Relaxed point defects in Y3Si4 (Cmcm)

Each is one defect in a periodic cell, named by the atoms that it adds and removes. Nearby atoms may have rearranged, and its site needn't be the most stable one. Unless it was free, the lattice is the bulk crystal's, which may come from another functional.

One interstitial H atom (HSi16Y12), relaxed in r2SCAN with the lattice free:
29
Lattice="-2.0033 -5.2919 0 4.0143 -0.0029 -14.0098 16.0572 -0.0116 -28.0197" pbc="T T T"
Si 16.038 -3.965 -36.601
Si 16.064 -0.471 -34.529
Y 16.073 -3.546 -33.697
Si 14.165 -2.741 -31.528
Y 16.046 -0.426 -31.528
Y 12.04 -3.596 -29.464
Si 14.032 -1.411 -29.541
Si 10.038 -4.798 -27.525
Y 14.046 -1.724 -26.673
Si 12.066 -3.931 -26.477
Y 10.04 -4.8 -24.505
Si 12.055 -2.469 -24.497
Si 8.052 -3.928 -22.57
Y 10.032 -1.721 -22.373
Y 8.025 -3.593 -19.582
Si 10.018 -1.408 -19.506
H 8.051 -4.637 -17.518
Si 5.959 -2.768 -17.518
Y 8.086 -0.449 -17.518
Si 6.065 -1.293 -15.584
Y 4.03 -3.537 -15.349
Y 6.042 -1.735 -12.682
Si 3.995 -3.957 -12.446
Y 2.011 -4.794 -10.531
Si 4.027 -2.463 -10.539
Y 2.028 -1.732 -8.344
Si 2.009 -4.793 -7.512
Si 2.051 -1.29 -5.443
Si 0.007 -0.46 -0.508
